Relaxed structures from a DFT study of the hcp Ru(0001) / fcc Ir(111) junction

They can include metastable forms and reference structures, such as a clean host or a free molecule. Learned potentials proposed many of the starting structures, and made any amorphous part.

The stack (Ir35Ru35), relaxed in r2SCAN under constraints:
70
Lattice="7.1742 0 0 -3.5871 6.213 0 0 0 33" pbc="T T F"
Ru 3.075 0.592 6.5
Ru 0.512 1.479 6.5
Ru 5.124 2.367 6.5
Ru 2.562 3.254 6.5
Ru 0 4.142 6.5
Ru -2.562 5.03 6.5
Ru 2.05 5.917 6.5
Ru 0 0 8.628
Ru 4.612 0.888 8.628
Ru 2.05 1.775 8.628
Ru -0.512 2.663 8.628
Ru 4.1 3.55 8.628
Ru 1.537 4.438 8.628
Ru -1.025 5.325 8.628
Ru 3.078 0.589 10.748
Ru 0.514 1.478 10.742
Ru 2.568 3.254 10.748
Ru 5.124 2.369 10.752
Ru 0.001 4.14 10.751
Ru -2.559 5.026 10.752
Ru 2.053 5.916 10.751
Ru 0.002 0.003 12.891
Ru 4.606 0.886 12.894
Ru 2.054 1.774 12.885
Ru -0.514 2.664 12.894
Ru 4.1 3.554 12.913
Ru 1.546 4.44 12.891
Ru -1.023 5.321 12.9
Ru 3.049 0.591 15.006
Ru 0.529 1.492 14.979
Ru 5.117 2.385 15.011
Ru 2.574 3.23 15.008
Ru 0.012 4.127 14.999
Ru -2.566 5.034 15.022
Ru 2.067 5.926 14.997
Ir -0.013 0.031 17.134
Ir 4.615 0.881 17.09
Ir -0.522 2.682 17.141
Ir 1.548 4.449 17.097
Ir -1.016 5.293 17.135
Ir 2.06 1.755 17.223
Ir 4.099 3.562 17.212
Ir 0.46 1.756 19.47
Ir -1.58 3.562 19.505
Ir 2.516 0.032 19.568
Ir 5.069 0.882 19.606
Ir 3.03 2.667 19.562
Ir 0.965 4.454 19.598
Ir 3.522 5.298 19.573
Ir 0.967 0.295 21.759
Ir 3.542 1.197 21.771
Ir -1.07 2.081 21.757
Ir 1.479 2.959 21.76
Ir 4.055 3.845 21.778
Ir -0.576 4.743 21.763
Ir 1.999 5.618 21.768
Ir 6.606 0.596 23.97
Ir 1.994 1.483 23.97
Ir 4.556 2.371 23.97
Ir -0.056 3.258 23.97
Ir 2.506 4.146 23.97
Ir -2.105 5.034 23.97
Ir 0.457 5.921 23.97
Ir 2.506 0.004 26.193
Ir 5.069 0.892 26.193
Ir 0.457 1.779 26.193
Ir 3.019 2.667 26.193
Ir -1.593 3.554 26.193
Ir 0.969 4.442 26.193
Ir 3.531 5.329 26.193

The stack (Ir35Ru35), relaxed in r2SCAN under constraints:
70
Lattice="7.1742 0 0 -3.5871 6.213 0 0 0 33" pbc="T T F"
Ru 3.075 0.592 6.5
Ru 0.512 1.479 6.5
Ru 5.124 2.367 6.5
Ru 2.562 3.254 6.5
Ru 0 4.142 6.5
Ru -2.562 5.03 6.5
Ru 2.05 5.917 6.5
Ru 0 0 8.628
Ru 4.612 0.888 8.628
Ru 2.05 1.775 8.628
Ru -0.512 2.663 8.628
Ru 4.1 3.55 8.628
Ru 1.537 4.438 8.628
Ru -1.025 5.325 8.628
Ru 2.564 3.252 10.74
Ru 3.075 0.586 10.751
Ru 0.514 1.477 10.751
Ru 5.126 2.365 10.75
Ru -0.001 4.142 10.751
Ru -2.557 5.028 10.752
Ru 2.051 5.915 10.751
Ru 0.005 0.003 12.895
Ru 4.612 0.879 12.895
Ru 2.049 1.772 12.889
Ru -0.52 2.664 12.895
Ru 4.101 3.549 12.889
Ru 1.535 4.437 12.889
Ru -1.025 5.324 12.918
Ru 3.057 0.585 15.018
Ru 0.527 1.496 15
Ru 5.101 2.368 15
Ru 2.563 3.252 14.971
Ru 0.004 4.158 15.018
Ru -2.547 5.015 15.018
Ru 2.059 5.894 15
Ir 0.001 0.01 17.099
Ir 4.619 0.878 17.1
Ir -0.525 2.659 17.1
Ir 2.032 1.781 17.166
Ir 4.101 3.532 17.165
Ir 1.55 4.445 17.163
Ir -1.026 5.325 17.251
Ir 2.569 3.256 19.448
Ir 2.048 0.579 19.556
Ir 4.628 1.483 19.602
Ir 0.004 2.357 19.601
Ir -2.028 4.144 19.554
Ir 0.51 5.045 19.556
Ir 3.072 5.926 19.603
Ir 5.119 0.005 21.773
Ir 0.521 0.878 21.773
Ir 3.074 1.78 21.764
Ir -1.523 2.672 21.772
Ir 1.036 3.557 21.764
Ir 3.594 4.432 21.764
Ir -1.019 5.326 21.789
Ir 3.591 0.298 23.977
Ir 6.153 1.185 23.977
Ir 1.541 2.073 23.977
Ir 4.103 2.961 23.977
Ir -0.509 3.848 23.977
Ir 2.054 4.736 23.977
Ir -2.558 5.623 23.977
Ir 2.054 0.594 26.2
Ir 4.616 1.481 26.2
Ir 0.004 2.369 26.2
Ir 2.566 3.256 26.2
Ir -2.046 4.144 26.2
Ir 0.516 5.032 26.2
Ir 3.078 5.919 26.2

The stack (Ir35Ru35), relaxed in r2SCAN under constraints:
70
Lattice="7.1742 0 0 -3.5871 6.213 0 0 0 33" pbc="T T F"
Ru 3.075 0.592 6.5
Ru 0.512 1.479 6.5
Ru 5.124 2.367 6.5
Ru 2.562 3.254 6.5
Ru 0 4.142 6.5
Ru -2.562 5.03 6.5
Ru 2.05 5.917 6.5
Ru 0 0 8.628
Ru 4.612 0.888 8.628
Ru 2.05 1.775 8.628
Ru -0.512 2.663 8.628
Ru 4.1 3.55 8.628
Ru 1.537 4.438 8.628
Ru -1.025 5.325 8.628
Ru 5.116 2.365 10.748
Ru -2.568 5.026 10.747
Ru 3.078 0.586 10.75
Ru 0.514 1.485 10.756
Ru 2.558 3.248 10.77
Ru 0.002 4.143 10.764
Ru 2.056 5.917 10.753
Ru 0.023 0.003 12.877
Ru 4.608 0.875 12.898
Ru 2.059 1.758 12.909
Ru -0.52 2.677 12.889
Ru 4.082 3.571 12.891
Ru 1.544 4.437 12.908
Ru -1.05 5.322 12.867
Ru 5.111 2.375 14.923
Ru 2.078 5.917 14.948
Ru 3.11 0.535 14.993
Ru 0.518 1.568 14.974
Ru 2.506 3.23 15.034
Ru 0.004 4.133 14.969
Ru -2.608 5.034 15.052
Ir 0.271 0.464 17.29
Ir 0.836 3.159 17.267
Ir 3.408 4.069 17.344
Ir -1.2 4.97 17.275
Ir 2.865 1.46 17.357
Ir 5.444 2.289 17.382
Ir 1.294 5.845 17.37
Ir 5.945 0.803 19.547
Ir 1.32 1.691 19.538
Ir -0.709 3.485 19.542
Ir 1.842 4.363 19.54
Ir 3.9 2.599 19.552
Ir -2.758 5.254 19.562
Ir -0.223 6.146 19.553
Ir 1.841 0.226 21.79
Ir 4.405 1.112 21.775
Ir -0.208 1.999 21.771
Ir 2.351 2.884 21.769
Ir 4.921 3.774 21.783
Ir 0.308 4.664 21.776
Ir 2.868 5.545 21.778
Ir 0.306 0.518 23.981
Ir 2.868 1.405 23.981
Ir 5.43 2.293 23.981
Ir 0.818 3.181 23.981
Ir 3.38 4.068 23.981
Ir -1.232 4.956 23.981
Ir 1.33 5.843 23.981
Ir 5.942 0.814 26.204
Ir 1.33 1.701 26.204
Ir 3.893 2.589 26.204
Ir -0.719 3.476 26.204
Ir 1.843 4.364 26.204
Ir -2.769 5.252 26.204
Ir -0.207 6.139 26.204

The stack (Ir35Ru35), relaxed in r2SCAN under constraints:
70
Lattice="7.1742 0 0 -3.5871 6.213 0 0 0 33" pbc="T T F"
Ru 3.075 0.592 6.5
Ru 0.512 1.479 6.5
Ru 5.124 2.367 6.5
Ru 2.562 3.254 6.5
Ru 0 4.142 6.5
Ru -2.562 5.03 6.5
Ru 2.05 5.917 6.5
Ru 0 0 8.628
Ru 4.612 0.888 8.628
Ru 2.05 1.775 8.628
Ru -0.512 2.663 8.628
Ru 4.1 3.55 8.628
Ru 1.537 4.438 8.628
Ru -1.025 5.325 8.628
Ru 3.075 0.588 10.749
Ru 5.127 2.365 10.745
Ru 2.564 3.251 10.749
Ru -0.001 4.139 10.746
Ru -2.561 5.026 10.746
Ru 2.051 5.914 10.75
Ru 0.513 1.477 10.752
Ru 4.615 0.896 12.873
Ru 2.053 1.774 12.873
Ru -0.515 2.665 12.882
Ru 4.104 3.548 12.878
Ru 1.531 4.432 12.872
Ru -1.026 5.325 12.877
Ru -3.582 6.204 12.88
Ru 3.114 0.589 15.024
Ru 0.497 1.457 15.023
Ru 5.14 2.344 15.042
Ru 2.548 3.271 15.024
Ru 0 4.171 15.024
Ru -2.559 5.027 15.034
Ru 2.033 5.907 14.991
Ir 1.557 0.299 17.147
Ir 1.012 2.944 17.141
Ir 6.163 1.142 17.185
Ir 3.577 2.122 17.192
Ir 3.084 4.728 17.193
Ir -1.538 3.82 17.286
Ir 0.504 5.628 17.267
Ir 4.081 3.822 19.532
Ir 2.04 5.63 19.536
Ir 3.563 1.142 19.618
Ir -1.025 2.111 19.611
Ir -0.527 4.733 19.612
Ir 0.997 0.299 19.652
Ir 1.532 2.941 19.652
Ir 6.634 0.593 21.812
Ir 2.038 1.469 21.819
Ir 4.593 2.359 21.802
Ir -0.004 3.258 21.817
Ir 2.553 4.148 21.804
Ir -2.069 5.024 21.809
Ir 0.506 5.91 21.825
Ir 5.108 0.885 24.017
Ir 0.496 1.772 24.017
Ir 3.058 2.66 24.017
Ir -1.554 3.548 24.017
Ir 1.009 4.435 24.017
Ir 3.571 5.323 24.017
Ir -1.041 6.21 24.017
Ir 1.009 0.293 26.24
Ir 3.571 1.181 26.24
Ir -1.041 2.068 26.24
Ir 1.521 2.956 26.24
Ir 4.083 3.843 26.24
Ir -0.529 4.731 26.24
Ir 2.033 5.619 26.24

One of the parted halves (Ru35), relaxed in r2SCAN with the first 14 atoms held:
35
Lattice="7.1742 0 0 -3.5871 6.213 0 0 0 33" pbc="T T F"
Ru 3.075 0.592 6.5
Ru 0.512 1.479 6.5
Ru 5.124 2.367 6.5
Ru 2.562 3.254 6.5
Ru 0 4.142 6.5
Ru -2.562 5.03 6.5
Ru 2.05 5.917 6.5
Ru 0 0 8.628
Ru 4.612 0.888 8.628
Ru 2.05 1.775 8.628
Ru -0.512 2.663 8.628
Ru 4.1 3.55 8.628
Ru 1.537 4.438 8.628
Ru -1.025 5.325 8.628
Ru 3.078 0.588 10.757
Ru 0.516 1.475 10.757
Ru 5.128 2.363 10.757
Ru 2.566 3.251 10.757
Ru 0.004 4.138 10.757
Ru -2.559 5.026 10.757
Ru 2.053 5.914 10.757
Ru 0 0 12.902
Ru 4.612 0.888 12.903
Ru 2.05 1.776 12.903
Ru -0.513 2.663 12.903
Ru 4.1 3.551 12.903
Ru 1.537 4.438 12.903
Ru -1.025 5.326 12.903
Ru 3.076 0.591 14.95
Ru 0.514 1.478 14.95
Ru 5.126 2.366 14.95
Ru 2.564 3.253 14.95
Ru 0.001 4.141 14.95
Ru -2.561 5.029 14.95
Ru 2.051 5.917 14.949

One of the parted halves (Ir35), relaxed in r2SCAN with the first 14 atoms held:
35
Lattice="7.1742 0 0 -3.5871 6.213 0 0 0 33" pbc="T T F"
Ir 3.591 0.298 23.977
Ir 6.153 1.185 23.977
Ir 1.541 2.073 23.977
Ir 4.103 2.961 23.977
Ir -0.509 3.848 23.977
Ir 2.054 4.736 23.977
Ir -2.558 5.623 23.977
Ir 2.054 0.594 26.2
Ir 4.616 1.481 26.2
Ir 0.004 2.369 26.2
Ir 2.566 3.256 26.2
Ir -2.046 4.144 26.2
Ir 0.516 5.032 26.2
Ir 3.078 5.919 26.2
Ir 3.601 0.302 17.368
Ir 6.163 1.19 17.368
Ir 1.551 2.078 17.368
Ir 4.114 2.965 17.368
Ir -0.499 3.853 17.368
Ir 2.063 4.741 17.368
Ir -2.549 5.628 17.368
Ir 2.063 0.594 19.543
Ir 4.626 1.482 19.544
Ir 0.014 2.369 19.544
Ir 2.576 3.257 19.543
Ir -2.036 4.145 19.544
Ir 0.526 5.032 19.544
Ir 3.088 5.92 19.544
Ir 5.134 0.003 21.765
Ir 0.522 0.89 21.765
Ir 3.084 1.778 21.765
Ir -1.528 2.665 21.765
Ir 1.034 3.553 21.765
Ir 3.597 4.441 21.765
Ir -1.015 5.328 21.765
